Relaxed surfaces of ZrLiSe2 (I41/amd)

Miller indices refer to the conventional cell with roughly a = 5.3 Å, c = 10.8 Å. A slab's termination, or an adsorbate's site, needn't be the most stable one. Unless it was free, the lattice is the bulk crystal's, which may come from another functional.

A (001) slab (6 Li, 12 Se and 6 Zr atoms), relaxed in PBEsol:
24
Lattice="5.3347 0 0 0 5.3347 0 0 0 28.5974" pbc="T T F"
Se 2.667 0 7.408
Se 0 2.667 7.414
Li 2.667 2.667 7.591
Zr 0 0 7.86
Li 2.667 0 10.031
Zr 0 2.667 10.152
Se 2.667 2.667 10.216
Se 0 0 10.419
Se 2.667 0 12.866
Se 0 2.667 12.957
Zr 2.667 2.667 13.005
Li 0 0 13.061
Li 0 2.667 15.536
Se 0 0 15.641
Zr 2.667 0 15.593
Se 2.667 2.667 15.731
Se 0 2.667 18.178
Zr 0 0 18.446
Se 2.667 0 18.381
Li 2.667 2.667 18.567
Zr 0 2.667 20.737
Li 2.667 0 21.007
Se 0 0 21.183
Se 2.667 2.667 21.189

A (100) slab (8 Li, 16 Se and 8 Zr atoms), relaxed in PBEsol with the first 16 atoms held:
32
Lattice="5.3347 0 0 0 10.7929 0 0 0 23.0021" pbc="T T F"
Li 2.667 0 10.167
Se 0 0.053 10.167
Se 2.667 2.645 10.167
Li 0 2.698 10.167
Se 0 5.343 10.167
Zr 2.667 5.396 10.167
Zr 0 8.095 10.167
Se 2.667 8.148 10.167
Zr 0 0 12.835
Zr 2.667 2.698 12.835
Se 0 2.751 12.835
Li 0 5.396 12.835
Se 2.667 5.45 12.835
Se 0 8.042 12.835
Li 2.667 8.095 12.835
Se 2.667 10.74 12.835
Se 2.667 0.059 7.208
Se 0 2.639 7.208
Se 2.667 5.369 7.409
Se 0 8.122 7.409
Li 0 5.489 7.581
Li 2.667 8.002 7.581
Zr 2.667 2.753 7.689
Zr 0 10.738 7.689
Zr 2.667 5.341 15.313
Zr 0 8.15 15.313
Li 2.667 0.093 15.421
Li 0 2.605 15.421
Se 2.667 2.726 15.593
Se 0 10.765 15.593
Se 0 5.456 15.794
Se 2.667 8.035 15.794
